Relaxed point defects in Li10ZnGeSi4Te4Se12 (C2)

Each is one defect in a periodic cell, named by the atoms that it adds and removes. Nearby atoms may have rearranged, and its site needn't be the most stable one. Unless it was free, the lattice is the bulk crystal's, which may come from another functional.

One interstitial Si atom (Ge3Li30Se36Si13Te12Zn3, charge +3, atomic moments summing to 0.6 μB), loosely relaxed in r2SCAN+rVV10:
97
Lattice="6.4055 -8.8722 0.0116 6.4055 8.8722 0.0116 -2.8216 0 20.2806" pbc="T T T"
Se 1.951 -1.464 0.569
Se 8.423 1.464 0.6
Se 8.431 -4.537 0.745
Li 3.849 -0.042 1.184
Li 9.966 -2.58 1.32
Si 3.82 3.06 1.269
Li 10.175 3.104 1.354
Te 5.782 -7.545 2.004
Te 5.868 -1.619 2.028
Te 5.923 4.456 2.03
Li 7.929 0.192 2.691
Li 7.684 -5.79 2.849
Li 1.943 -2.48 2.78
Se 3.542 1.703 3.162
Se 3.394 -4.404 3.358
Se 9.705 -1.412 3.409
Si 5.175 -3.202 3.97
Si 11.537 -0.259 3.953
Si 5.397 2.867 4.094
Se 0.513 -1.487 4.472
Se 7.015 -4.282 4.602
Se 7.12 1.607 4.567
Li 8.816 -2.694 5.336
Li 2.263 -0.001 5.419
Li 8.96 3.209 5.355
Te 4.533 -1.554 5.805
Te 10.98 1.349 5.852
Te 4.532 4.372 5.901
Li 6.526 -5.689 6.561
Li 6.557 0.198 6.551
Li 6.556 6.144 6.575
Se 1.99 1.691 7.176
Se 8.384 -1.273 7.293
Se 8.388 4.665 7.253
Si 3.786 -3.041 7.837
Si 10.204 -0.113 7.854
Si 3.805 2.802 7.863
Se 5.574 -4.331 8.371
Se 5.595 1.526 8.388
Se 5.585 7.466 8.391
Li 1.162 0.066 8.949
Li 7.581 -2.938 8.992
Li 7.59 2.993 8.962
Se 3.13 -1.507 9.382
Se 9.561 1.442 9.389
Se 3.145 4.359 9.384
Zn 4.95 -5.938 10.182
Zn 4.951 -0.071 10.209
Zn 4.956 5.863 10.192
Se 6.782 -1.527 10.919
Se 0.364 1.458 10.895
Se 6.776 4.389 10.907
Li 2.341 -2.928 11.339
Li 8.763 0.018 11.338
Li 2.344 2.972 11.382
Se 4.331 -4.348 11.976
Se 4.348 1.543 11.986
Se 4.348 7.474 11.974
Si 6.13 -3.052 12.49
Si -0.261 -0.087 12.464
Si 6.16 2.836 12.467
Se 1.588 -1.212 13.002
Se 8.005 1.713 13.013
Se 7.96 -4.199 13.053
Li 3.398 6.127 13.819
Li 3.389 -5.667 13.853
Li 3.343 0.291 13.892
Te 5.394 -1.534 14.447
Te 5.427 4.32 14.45
Te -0.982 1.401 14.461
Li 1.118 -2.721 14.906
Li 7.531 0.228 14.937
Li 1.098 3.234 15.004
Se 2.918 -4.238 15.818
Se 9.323 -1.329 15.785
Se 2.908 1.694 15.916
Si 4.774 -3.126 16.323
Si -1.63 -0.236 16.306
Si 4.854 2.711 16.338
Se 6.58 -4.297 16.921
Se 0.148 -1.475 16.855
Se 6.618 1.486 16.907
Li 2.034 -0.02 17.433
Li 2.047 -5.79 17.533
Li 2.066 6.074 17.541
Te 4.332 4.475 18.198
Te 4.185 -7.497 18.282
Te 4.233 -1.498 18.309
Li -0.262 3.173 18.808
Li -0.006 -2.736 18.936
Li 6.453 0.098 18.941
Se 1.623 -4.484 19.639
Se 8.197 -1.558 19.684
Se 1.778 1.779 19.773
Ge 3.416 -3.159 20.176
Ge 3.957 2.885 20.199
Ge 3.625 8.604 20.267

One interstitial Ge atom (Ge4Li30Se36Si12Te12Zn3, charge +4), relaxed in r2SCAN+rVV10:
97
Lattice="6.4055 -8.8722 0.0116 6.4055 8.8722 0.0116 -2.8216 0 20.2806" pbc="T T T"
Ge 6.484 8.587 0.05
Se 8.448 1.469 0.476
Se 8.355 -4.426 0.627
Se 1.957 -1.475 0.7
Li 3.784 0.094 1.204
Li 10.162 -2.887 1.335
Li 10.201 3.048 1.264
Te 6.019 4.359 1.849
Te 5.874 -1.564 2.036
Te 5.871 -7.529 2.098
Li 8.191 0.054 2.431
Li 7.92 -5.703 2.654
Li 7.986 6.126 2.783
Se 3.371 -4.428 3.265
Se 9.877 -1.566 3.437
Se 3.562 1.686 3.431
Si 5.595 2.606 3.577
Si 5.17 -3.276 3.822
Si 11.639 -0.308 3.965
Se 7.299 1.485 4.421
Se 7.035 -4.297 4.534
Li 7.811 -1.92 4.729
Se 0.513 -1.552 4.716
Li 2.433 0.083 5.006
Li 8.879 3.296 5.236
Te 4.084 4.072 5.35
Te 4.563 -1.647 5.765
Te 10.959 1.437 5.796
Li 6.432 0.23 6.357
Li 6.595 -5.73 6.473
Li 1.31 -1.599 7.121
Se 8.29 4.776 7.15
Se 1.906 1.435 7.177
Se 8.588 -1.409 7.271
Ge 4.077 5.879 7.325
Si 3.779 2.589 7.537
Si 3.813 -3.139 7.743
Si 10.2 0.173 7.834
Se 5.533 -4.485 8.342
Se 5.597 1.48 8.26
Se 5.484 7.497 8.514
Li 7.484 3.1 8.805
Li 7.451 -3.105 9.127
Se 3.319 4.359 9.06
Se 3.151 -1.634 9.353
Li 1.609 0.291 9.359
Se 9.378 1.483 9.441
Zn 4.935 -0.084 10.178
Zn 4.789 -5.842 10.267
Zn 5.136 5.979 10.698
Se 6.713 -1.557 10.892
Se 0.091 1.388 10.886
Se 6.788 4.327 10.884
Li 2.287 -2.932 11.399
Li 8.608 -0.007 11.377
Se 4.279 1.603 11.833
Li 2.023 2.64 11.834
Se 4.253 -4.322 12.06
Se 4.182 7.538 12.168
Si 6.09 2.85 12.536
Si 6.076 -3.031 12.562
Si -0.377 -0.042 12.646
Se 7.964 -4.159 12.967
Se 1.501 -1.186 12.987
Se 7.924 1.694 13.006
Li 3.435 0.213 13.809
Li 3.321 -5.712 13.935
Li 3.332 6.077 14.038
Te 5.436 -1.538 14.518
Te 5.45 4.37 14.465
Te 5.4 -7.416 14.602
Li 1.173 -2.655 15.039
Li 7.577 0.235 15.023
Li 1.176 3.275 15.044
Se 2.974 1.638 15.752
Se 2.934 -4.258 15.851
Se 9.343 -1.301 15.925
Si 4.797 -3.181 16.429
Si 4.841 2.711 16.355
Si -1.604 -0.226 16.491
Se 6.617 -4.355 16.948
Se 6.657 1.55 16.884
Se 0.212 -1.417 16.964
Li 2.082 0.163 17.585
Li 2.084 -5.761 17.651
Li 2.071 6.051 17.688
Te 4.295 4.393 18.23
Te 4.26 -1.507 18.314
Te 4.246 -7.441 18.399
Li 6.471 0.087 18.878
Li -0.011 -2.785 19.032
Li -0.013 3.131 18.978
Se 1.768 -4.399 19.709
Se 1.779 1.52 19.672
Se 8.181 -1.496 19.788
Ge 3.747 2.651 20.117
Ge 3.669 -3.216 20.25

One interstitial Ge atom (Ge4Li30Se36Si12Te12Zn3, charge +2), relaxed in r2SCAN+rVV10:
97
Lattice="6.4055 -8.8722 0.0116 6.4055 8.8722 0.0116 -2.8216 0 20.2806" pbc="T T T"
Ge 6.503 2.789 0.053
Se 8.422 -4.484 0.574
Se 1.883 -1.354 0.628
Se 8.35 1.514 0.616
Ge 2.212 1.678 0.718
Li 10.033 3.217 1.323
Li 10.138 -2.789 1.365
Li 4.047 -0.171 1.456
Te 5.685 -7.456 1.954
Te 5.844 4.431 2.002
Te 6.08 -1.696 2.073
Li 8.076 0.238 2.714
Li 8.001 6.134 2.736
Li 7.837 -5.567 2.855
Se 3.346 1.592 3.226
Se 3.418 -4.346 3.369
Se 9.825 -1.414 3.373
Si 5.203 2.796 3.876
Si 5.225 -3.205 4.01
Si 11.604 -0.216 3.98
Se 0.659 -1.295 4.495
Se 6.958 1.574 4.465
Se 7.031 -4.305 4.714
Li 2.461 0.259 5.24
Li 8.859 -2.669 5.315
Li 8.788 3.208 5.267
Te 4.543 -1.546 5.828
Te 10.915 1.412 5.826
Te 4.519 4.336 5.785
Li 6.545 0.247 6.516
Li 6.547 6.16 6.466
Li 6.52 -5.763 6.616
Se 2.018 1.666 7.221
Se 8.369 4.673 7.243
Se 8.371 -1.234 7.26
Si 3.782 -3.042 7.818
Si 10.2 -0.087 7.821
Si 3.817 2.85 7.804
Se 5.585 7.479 8.332
Se 5.571 -4.331 8.379
Se 5.612 1.579 8.368
Li 1.176 0.034 8.948
Li 7.58 -2.909 8.954
Li 7.605 3.023 8.981
Se 3.16 4.401 9.341
Se 3.145 -1.516 9.393
Se 9.568 1.446 9.392
Zn 4.959 -5.937 10.182
Zn 4.957 -0.023 10.167
Zn 4.967 5.891 10.151
Se 6.782 -1.496 10.901
Se 0.382 1.449 10.9
Se 6.777 4.416 10.931
Li 2.363 3.007 11.31
Li 2.367 -2.924 11.363
Li 8.764 0.038 11.35
Se 4.368 -4.344 11.991
Se 4.348 1.58 11.975
Se 4.364 7.489 11.962
Si 6.163 -3.027 12.482
Si -0.243 -0.088 12.477
Si 6.149 2.875 12.501
Se 1.59 -1.229 13.041
Se 7.99 1.73 13.035
Se 1.612 4.714 12.989
Li 3.413 -5.683 13.846
Li 3.422 6.177 13.846
Li 3.382 0.278 13.864
Te 5.43 -1.518 14.454
Te -0.942 1.41 14.473
Te 5.426 4.353 14.504
Li 1.199 3.193 14.907
Li 1.137 -2.698 14.999
Li 7.543 0.275 14.995
Se 2.961 -4.26 15.806
Se 9.374 -1.269 15.833
Se 2.946 1.636 15.897
Si 4.818 -3.148 16.319
Si -1.551 -0.218 16.343
Si 4.829 2.73 16.391
Se 6.663 -4.315 16.796
Se 0.212 -1.431 16.962
Se 6.626 1.533 16.952
Li 2.104 6.067 17.543
Li 2.026 -5.712 17.57
Li 2.087 0.083 17.633
Te 4.19 -7.444 18.305
Te 4.273 -1.581 18.326
Te 4.232 4.387 18.317
Li 0.105 3.201 18.741
Li -0.063 -2.768 19.023
Li 6.34 0.171 18.98
Se 1.722 -4.427 19.683
Se 8.051 -1.541 19.655
Se 1.749 1.47 19.781
Ge 3.465 8.591 20.242
Ge 3.623 -3.259 20.251

One interstitial Ge atom (Ge4Li30Se36Si12Te12Zn3, charge +1, atomic moments summing to 0.6 μB), relaxed in r2SCAN+rVV10:
97
Lattice="6.4055 -8.8722 0.0116 6.4055 8.8722 0.0116 -2.8216 0 20.2806" pbc="T T T"
Ge 6.533 2.747 0.06
Se 8.466 -4.571 0.583
Se 1.85 -1.492 0.613
Se 8.383 1.484 0.628
Ge 2.306 1.78 0.74
Li 10.17 -2.847 1.344
Li 10.056 3.218 1.328
Li 3.93 -0.235 1.469
Te 5.736 -7.444 1.96
Te 5.88 4.401 2.013
Te 6.002 -1.646 2.2
Li 8.01 0.217 2.737
Li 8.004 6.095 2.755
Li 7.875 -5.514 2.886
Se 9.828 -1.413 3.337
Se 3.368 1.582 3.266
Se 3.424 -4.364 3.411
Si 11.608 -0.216 3.941
Si 5.22 2.786 3.893
Si 5.207 -3.176 4.051
Se 0.652 -1.305 4.497
Se 6.998 1.613 4.519
Se 7.013 -4.292 4.756
Li 8.856 -2.662 5.268
Li 2.447 0.257 5.252
Li 8.809 3.233 5.31
Te 10.92 1.396 5.819
Te 4.511 4.341 5.793
Te 4.508 -1.551 5.896
Li 6.531 0.229 6.509
Li 6.536 6.153 6.464
Li 6.509 -5.772 6.62
Se 8.378 -1.245 7.234
Se 2.007 1.665 7.241
Se 8.346 4.677 7.288
Si 10.201 -0.092 7.804
Si 3.81 2.856 7.801
Si 3.759 -3.034 7.86
Se 5.583 7.475 8.333
Se 5.549 -4.345 8.384
Se 5.602 1.575 8.361
Li 7.582 -2.936 8.902
Li 1.178 0.021 8.96
Li 7.6 2.996 8.985
Se 9.567 1.429 9.391
Se 3.158 4.396 9.356
Se 3.129 -1.525 9.459
Zn 4.956 -5.948 10.18
Zn 4.957 -0.023 10.162
Zn 4.963 5.895 10.154
Se 6.794 -1.509 10.834
Se 0.376 1.438 10.903
Se 6.776 4.412 10.917
Li 8.755 0.025 11.342
Li 2.359 2.987 11.309
Li 2.356 -2.945 11.406
Se 4.377 -4.354 11.983
Se 4.353 1.579 11.969
Se 4.359 7.488 11.969
Si 6.175 -3.021 12.438
Si -0.25 -0.087 12.493
Si 6.148 2.883 12.5
Se 7.985 1.725 13.021
Se 1.623 4.72 12.953
Se 1.578 -1.233 13.062
Li 3.414 -5.692 13.836
Li 3.393 0.265 13.85
Li 3.411 6.182 13.855
Te 5.447 -1.524 14.385
Te -0.948 1.415 14.475
Te 5.426 4.373 14.485
Li 1.185 3.231 14.893
Li 1.136 -2.701 15.025
Li 7.536 0.28 14.999
Se 2.971 -4.261 15.771
Se 9.372 -1.264 15.838
Se 2.942 1.671 15.832
Si 4.81 -3.106 16.286
Si -1.56 -0.201 16.37
Si 4.819 2.754 16.383
Se 6.653 -4.287 16.767
Se 6.642 1.592 16.924
Se 0.214 -1.41 16.962
Li 2.056 -5.674 17.594
Li 2.095 0.123 17.577
Li 2.068 6.099 17.565
Te 4.272 -1.49 18.16
Te 4.222 -7.439 18.33
Te 4.187 4.379 18.31
Li 0.205 3.228 18.734
Li 6.327 0.181 18.929
Li -0.087 -2.816 18.979
Se 1.68 -4.42 19.678
Se 8.045 -1.499 19.67
Se 1.798 1.405 19.804
Ge 3.609 -3.2 20.229
Ge 3.512 8.569 20.268

Se in place of one Li atom (Ge3Li29Se37Si12Te12Zn3, charge +1), loosely relaxed in r2SCAN+rVV10:
96
Lattice="6.4055 -8.8722 0.0116 6.4055 8.8722 0.0116 -2.8216 0 20.2806" pbc="T T T"
Ge 6.493 -3.117 0.041
Ge 6.408 8.622 0.049
Se 8.309 1.571 0.548
Se 8.254 -4.469 0.637
Se 1.925 -1.397 0.626
Se 9.605 3.718 1.077
Li 10.019 -2.802 1.319
Li 3.688 0.192 1.336
Te 5.671 -7.547 2.018
Te 5.862 -1.466 1.999
Te 5.727 4.365 1.982
Li 7.785 6.155 2.612
Li 7.814 -5.864 2.675
Li 8.114 0.182 2.716
Se 9.816 -1.512 3.422
Se 3.346 1.531 3.367
Se 3.315 -4.061 3.479
Si 11.623 -0.297 3.949
Si 5.152 2.723 3.902
Si 5.295 -3.06 3.956
Se 7.024 1.616 4.439
Se 7.043 -4.311 4.48
Se 0.66 -1.384 4.529
Li 8.883 3.122 5.249
Li 8.86 -2.759 5.342
Li 2.447 0.222 5.293
Te 10.976 1.355 5.821
Te 4.568 4.324 5.826
Te 4.613 -1.521 5.871
Li 6.567 -5.691 6.483
Li 6.639 0.287 6.482
Li 6.581 6.105 6.509
Se 8.457 4.633 7.204
Se 8.4 -1.256 7.276
Se 1.992 1.694 7.253
Si 3.853 -3.07 7.808
Si 10.235 -0.103 7.818
Si 3.823 2.845 7.806
Se 5.64 -4.366 8.363
Se 5.617 1.546 8.354
Se 5.618 7.462 8.352
Li 7.623 2.996 8.942
Li 7.627 -2.924 8.985
Li 1.207 0.021 8.954
Se 3.181 -1.55 9.381
Se 9.587 1.422 9.397
Se 3.185 4.375 9.388
Zn 4.99 -5.965 10.164
Zn 4.993 -0.055 10.156
Zn 4.989 5.872 10.158
Se 6.801 -1.534 10.94
Se 0.4 1.425 10.907
Se 6.806 4.385 10.906
Li 2.374 -2.937 11.35
Li 8.783 0.025 11.361
Li 2.375 2.979 11.352
Se 4.368 -4.372 11.979
Se 4.378 1.546 11.961
Se 4.371 7.464 11.969
Si 6.162 -3.069 12.516
Si -0.249 -0.092 12.495
Si 6.169 2.856 12.49
Se 1.583 -1.25 13.038
Se 8.008 1.718 13.045
Se 1.592 4.656 13.053
Li 3.417 0.219 13.826
Li 3.423 6.139 13.845
Li 3.386 -5.645 13.886
Te 5.424 -1.586 14.498
Te -0.988 1.414 14.463
Te 5.443 4.332 14.485
Li 1.134 -2.708 15.005
Li 7.524 0.244 14.991
Li 1.122 3.207 15.025
Se 9.338 -1.304 15.802
Se 2.932 1.615 15.791
Se 2.93 -4.261 15.901
Si 4.82 -3.182 16.414
Si -1.631 -0.186 16.36
Si 4.785 2.714 16.366
Se 0.176 -1.383 16.892
Se 6.575 1.502 16.933
Se 6.612 -4.377 16.977
Li 2.055 -5.879 17.601
Li 2.053 0.143 17.587
Li 2.05 6.094 17.571
Te 4.194 -7.463 18.335
Te 4.246 -1.503 18.323
Te 4.181 4.376 18.257
Li -0.297 -2.631 18.921
Li 6.451 0.111 18.976
Li -0.096 3.091 18.983
Se 1.651 -4.12 19.466
Se 8.157 -1.535 19.705
Se 1.695 1.456 19.671
Ge 3.503 2.771 20.236

Se in place of one Li atom (Ge3Li29Se37Si12Te12Zn3, charge +3), loosely relaxed in r2SCAN+rVV10:
96
Lattice="6.4055 -8.8722 0.0116 6.4055 8.8722 0.0116 -2.8216 0 20.2806" pbc="T T T"
Ge 6.628 -3.19 0.01
Ge 6.443 8.697 0.023
Se 8.395 -4.509 0.637
Se 1.961 -1.339 0.61
Se 8.55 1.867 0.564
Se 9.449 3.998 1.063
Li 10.106 -2.775 1.314
Li 3.755 0.183 1.328
Te 6.037 -1.428 1.908
Te 5.67 -7.444 1.996
Te 5.805 4.423 1.997
Li 7.897 -5.89 2.634
Li 7.819 6.268 2.614
Li 8.307 0.32 2.664
Se 3.412 1.535 3.315
Se 9.852 -1.468 3.383
Se 3.519 -3.641 3.944
Si 5.72 -2.996 3.881
Si 11.62 -0.219 3.927
Si 5.193 2.742 3.886
Se 7.065 1.608 4.374
Se 7.302 -4.335 4.536
Se 0.652 -1.322 4.536
Li 2.324 0.415 5.202
Li 8.841 3.127 5.323
Li 9.071 -2.703 5.372
Te 4.233 -1.817 5.697
Te 10.926 1.372 5.826
Te 4.622 4.286 5.851
Li 6.502 -5.708 6.497
Li 6.774 0.443 6.479
Li 6.547 6.159 6.519
Se 8.325 -1.285 7.245
Se 1.921 1.684 7.236
Se 8.33 4.581 7.285
Si 10.155 -0.117 7.823
Si 3.767 2.806 7.798
Si 3.737 -3.231 7.994
Se 5.5 1.401 8.309
Se 5.519 7.439 8.345
Se 5.583 -4.426 8.404
Li 1.101 0.002 8.93
Li 7.587 -2.953 8.993
Li 7.479 2.867 8.979
Se 3.111 -1.563 9.367
Se 9.514 1.402 9.394
Se 3.143 4.333 9.364
Zn 4.962 -0.108 10.226
Zn 4.933 5.842 10.187
Zn 4.937 -6.043 10.263
Se 6.761 -1.582 10.939
Se 0.366 1.376 10.907
Se 6.745 4.331 10.881
Li 2.325 2.943 11.345
Li 2.288 -2.984 11.355
Li 8.729 -0.01 11.376
Se 4.3 -4.395 11.984
Se 4.321 1.515 11.962
Se 4.321 7.436 11.968
Si 6.115 -3.113 12.518
Si -0.289 -0.138 12.5
Si 6.122 2.817 12.488
Se 1.548 -1.289 13.027
Se 7.964 1.691 13.044
Se 1.548 4.62 13.034
Li 3.369 0.185 13.835
Li 3.362 6.119 13.845
Li 3.327 -5.67 13.909
Te 5.418 4.34 14.449
Te 5.39 -7.473 14.459
Te 5.402 -1.608 14.493
Li 1.118 -2.726 15.011
Li 7.511 0.203 14.983
Li 1.089 3.179 15
Se 9.342 -1.319 15.822
Se 2.906 1.622 15.781
Se 2.917 -4.274 15.946
Si 4.761 2.719 16.321
Si 4.844 -3.232 16.396
Si -1.622 -0.204 16.354
Se 0.201 -1.376 16.896
Se 6.524 1.479 16.912
Se 6.64 -4.402 16.976
Li 2.039 -5.971 17.534
Li 2.071 0.144 17.557
Li 2.019 6.128 17.594
Te 4.19 4.456 18.184
Te 4.235 -7.425 18.31
Te 4.256 -1.53 18.303
Li -0.232 -2.634 18.916
Li 6.503 0.154 18.966
Li 0.018 3.006 18.957
Se 1.685 -4.258 19.532
Se 8.186 -1.466 19.733
Se 1.885 1.421 19.711
Ge 3.576 2.899 20.19

Se in place of one Li atom (Ge3Li29Se37Si12Te12Zn3, charge -1), relaxed in r2SCAN+rVV10:
96
Lattice="6.4055 -8.8722 0.0116 6.4055 8.8722 0.0116 -2.8216 0 20.2806" pbc="T T T"
Ge 6.4 -3.06 0.031
Ge 6.497 8.572 0.063
Se 7.283 1.083 0.219
Se 8.332 -4.222 0.603
Se 2.034 -1.42 0.625
Se 9.522 1.643 0.948
Li 3.801 0.23 1.287
Li 10.082 -2.688 1.417
Te 5.853 -7.423 1.983
Te 5.784 4.467 2.009
Te 5.898 -1.458 2.124
Li 8.002 -5.618 2.627
Li 1.712 -2.872 2.639
Li 8.191 0.37 2.629
Se 3.566 -4.463 3.27
Se 3.407 1.613 3.332
Se 9.853 -1.366 3.47
Si 5.241 -3.203 3.911
Si 11.698 -0.207 3.917
Si 5.229 2.773 3.88
Se 7.126 -4.262 4.538
Se 0.732 -1.347 4.455
Se 7.085 1.682 4.473
Li 2.531 0.257 5.233
Li 8.937 3.271 5.201
Li 8.907 -2.693 5.327
Te 4.634 -7.454 5.822
Te 4.621 -1.547 5.839
Te 4.612 4.373 5.826
Li 6.625 0.269 6.435
Li 6.641 -5.661 6.481
Li 6.64 6.17 6.452
Se 2.052 -4.205 7.233
Se 2.057 1.701 7.245
Se 8.442 -1.211 7.284
Si 3.87 -3.025 7.787
Si 10.287 -0.059 7.797
Si 3.883 2.872 7.782
Se 5.661 7.482 8.339
Se 5.652 -4.346 8.362
Se 5.666 1.56 8.352
Li 7.657 -2.914 8.949
Li 1.255 0.041 8.95
Li 7.664 3.005 8.946
Se 3.205 -1.538 9.413
Se 9.628 1.44 9.411
Se 3.22 4.388 9.38
Zn 5.016 -0.031 10.15
Zn 5.029 5.89 10.138
Zn 5.022 -5.933 10.163
Se 6.82 -1.536 10.916
Se 0.417 1.424 10.922
Se 6.824 4.382 10.924
Li 2.38 3.005 11.341
Li 2.382 -2.922 11.379
Li 8.78 0.042 11.361
Se 4.379 7.476 11.941
Se 4.376 -4.366 11.983
Se 4.374 1.563 11.954
Si 6.156 -3.035 12.522
Si -0.25 -0.087 12.518
Si 6.159 2.873 12.524
Se 1.574 4.661 13.049
Se 1.568 -1.259 13.079
Se 7.978 1.699 13.071
Li 3.39 0.257 13.842
Li 3.419 6.135 13.799
Li 3.398 -5.686 13.875
Te 5.393 -1.548 14.472
Te -0.98 1.387 14.498
Te 5.399 4.34 14.497
Li 1.124 3.198 15.04
Li 1.075 -2.689 15.08
Li 7.48 0.301 15.096
Se 9.317 -1.315 15.732
Se 2.879 -4.288 15.826
Se 2.912 1.603 15.845
Si 4.724 -3.152 16.393
Si -1.661 -0.232 16.405
Si 4.748 2.734 16.435
Se 6.539 -4.348 16.896
Se 0.131 -1.421 17.003
Se 6.588 1.62 17.009
Li 8.378 -2.748 17.529
Li 1.98 0.205 17.741
Li 1.917 -5.572 17.761
Te 4.272 -1.445 18.242
Te 4.107 4.472 18.231
Te 3.993 -7.496 18.277
Li 5.854 -5.571 18.9
Li -0.059 -2.91 19.072
Li 6.612 0.217 19.143
Se 1.163 1.731 19.577
Se 8.275 -1.624 19.736
Se 1.768 -4.397 19.921
Ge 3.083 2.908 20.13

Se in place of one Li atom (Ge3Li29Se37Si12Te12Zn3, charge -3), loosely relaxed in r2SCAN+rVV10:
96
Lattice="6.4055 -8.8722 0.0116 6.4055 8.8722 0.0116 -2.8216 0 20.2806" pbc="T T T"
Ge 6.451 -3.094 0.045
Se 6.909 1.373 0.067
Ge 6.416 8.552 0.081
Se 8.404 -4.258 0.587
Se 9.127 2.038 0.617
Se 1.857 -1.593 0.65
Li 3.651 0.055 1.413
Li 10.199 -2.78 1.51
Te 5.884 -7.391 1.962
Te 5.951 -1.432 2.101
Li 8.146 0.635 2.421
Te 5.843 4.49 2.393
Li 8.072 -5.699 2.604
Li 8.079 6.008 2.823
Se 3.648 -4.43 3.258
Se 9.789 -1.162 3.369
Se 3.443 1.568 3.45
Si 5.34 -3.178 3.885
Si 11.69 -0.11 3.875
Si 5.265 2.751 3.999
Se 7.209 -4.259 4.535
Se 0.705 -1.228 4.529
Se 7.095 1.571 4.554
Li 8.91 3.247 5.11
Li 9.026 -2.658 5.193
Li 2.521 0.303 5.345
Te 4.632 -7.404 5.832
Te 4.64 -1.565 5.839
Te 4.603 4.303 5.962
Li 6.608 6.151 6.417
Li 6.675 -5.659 6.462
Li 6.646 0.193 6.5
Se 2.073 -4.208 7.156
Se 8.512 -1.272 7.256
Se 2.023 1.708 7.376
Si 3.889 -3.049 7.756
Si 10.324 -0.062 7.765
Si 3.857 2.877 7.908
Se 5.688 7.476 8.337
Se 5.667 -4.368 8.357
Se 5.649 1.515 8.38
Li 7.689 2.961 8.821
Li 7.694 -2.948 8.944
Li 1.272 -0.008 9.01
Se 3.221 -1.59 9.412
Se 9.645 1.416 9.394
Se 3.212 4.372 9.541
Zn 5.055 5.894 10.146
Zn 5.03 -5.947 10.166
Zn 5.035 -0.092 10.155
Se 6.888 4.366 10.77
Se 6.851 -1.586 10.922
Se 0.431 1.413 10.937
Li 8.821 -0.013 11.319
Li 2.398 -2.956 11.38
Li 2.411 2.941 11.461
Se 4.444 1.509 11.944
Se 4.404 -4.39 12.002
Se 4.415 7.46 11.966
Si 6.239 2.874 12.408
Si 6.191 -3.067 12.556
Si -0.226 -0.085 12.552
Se 8.074 1.708 12.954
Se 1.596 -1.276 13.078
Se 1.603 4.636 13.115
Li 3.458 0.204 13.838
Li 3.497 6.089 13.85
Li 3.409 -5.674 13.924
Te 5.508 4.292 14.367
Te 5.44 -1.598 14.498
Te -0.958 1.407 14.502
Li 7.552 0.29 14.971
Li 1.101 -2.713 15.113
Li 1.156 3.197 15.129
Se 9.344 -1.301 15.715
Se 2.968 1.601 15.763
Se 2.926 -4.299 15.908
Si 4.818 2.75 16.342
Si -1.649 -0.21 16.424
Si 4.783 -3.165 16.486
Se 6.613 1.526 16.867
Se 6.592 -4.364 16.995
Se 0.199 -1.322 16.966
Li 2.118 6.086 17.584
Li 2.061 0.284 17.727
Li 1.783 -5.621 17.817
Te 4.322 4.492 17.968
Te 3.921 -7.511 18.283
Te 4.274 -1.428 18.274
Li 5.913 -5.771 18.956
Li -0.018 -2.885 19.011
Li 6.485 0.312 19.133
Se 1.008 1.339 19.646
Se 8.13 -1.554 19.758
Se 1.766 -4.418 19.989
Ge 2.52 3.262 20.026

Se in place of one Li atom (Ge3Li29Se37Si12Te12Zn3, charge +2, atomic moments summing to 0.6 μB), loosely relaxed in r2SCAN+rVV10:
96
Lattice="6.4055 -8.8722 0.0116 6.4055 8.8722 0.0116 -2.8216 0 20.2806" pbc="T T T"
Ge 6.418 8.653 0.014
Ge 6.595 -3.106 0.078
Se 8.355 1.595 0.549
Se 1.934 -1.362 0.631
Se 8.346 -4.466 0.654
Se 9.519 3.78 1.071
Li 10.104 -2.795 1.331
Li 3.723 0.187 1.361
Te 5.68 -7.478 1.987
Te 5.913 -1.459 2.014
Te 5.804 4.373 1.993
Li 7.84 6.198 2.635
Li 7.847 -5.828 2.684
Li 8.158 0.208 2.728
Se 3.368 1.565 3.344
Se 9.836 -1.492 3.404
Se 3.409 -4.072 3.472
Si 11.607 -0.242 3.943
Si 5.174 2.739 3.911
Si 5.398 -3.046 3.977
Se 7.029 1.601 4.439
Se 7.113 -4.314 4.518
Se 0.666 -1.308 4.503
Li 8.87 3.116 5.243
Li 2.468 0.278 5.266
Li 8.925 -2.743 5.352
Te 10.961 1.374 5.826
Te 4.595 4.32 5.84
Te 4.58 -1.538 5.851
Li 6.557 -5.696 6.511
Li 6.635 0.301 6.49
Li 6.578 6.158 6.486
Se 1.984 1.685 7.239
Se 8.426 4.641 7.168
Se 8.374 -1.264 7.262
Si 3.828 -3.096 7.814
Si 10.202 -0.106 7.819
Si 3.808 2.836 7.811
Se 5.583 7.462 8.346
Se 5.608 -4.381 8.382
Se 5.582 1.515 8.364
Li 1.174 0.018 8.942
Li 7.586 2.995 8.91
Li 7.596 -2.927 8.986
Se 3.14 -1.572 9.366
Se 9.545 1.422 9.385
Se 3.153 4.364 9.379
Zn 4.939 -5.98 10.193
Zn 4.943 -0.077 10.174
Zn 4.949 5.868 10.155
Se 6.758 -1.545 10.941
Se 0.36 1.412 10.899
Se 6.767 4.375 10.885
Li 2.334 -2.96 11.348
Li 8.746 0.011 11.347
Li 2.34 2.96 11.341
Se 4.33 -4.385 12
Se 4.345 1.535 11.968
Se 4.336 7.455 11.965
Si 6.133 -3.086 12.515
Si -0.279 -0.109 12.485
Si 6.145 2.843 12.473
Se 1.557 -1.262 13.028
Se 7.989 1.714 13.028
Se 1.566 4.643 13.038
Li 3.38 0.213 13.84
Li 3.389 6.129 13.844
Li 3.344 -5.651 13.919
Te 5.401 -7.474 14.473
Te 5.402 -1.597 14.501
Te 5.432 4.33 14.469
Li 1.12 -2.713 14.998
Li 7.52 0.22 14.959
Li 1.097 3.201 15.003
Se 9.33 -1.317 15.816
Se 2.912 1.632 15.807
Se 2.917 -4.246 15.948
Si 4.784 2.711 16.344
Si 4.831 -3.188 16.421
Si -1.628 -0.21 16.351
Se 0.179 -1.405 16.903
Se 6.559 1.475 16.906
Se 6.622 -4.382 16.978
Li 2.05 -5.93 17.572
Li 2.043 0.143 17.58
Li 2.064 6.083 17.586
Te 4.225 -7.452 18.316
Te 4.246 -1.502 18.336
Te 4.227 4.38 18.262
Li -0.212 -2.649 18.963
Li 6.477 0.116 18.956
Li -0.054 3.077 18.978
Se 1.749 -4.211 19.537
Se 8.172 -1.516 19.709
Se 1.742 1.436 19.696
Ge 3.518 2.795 20.228
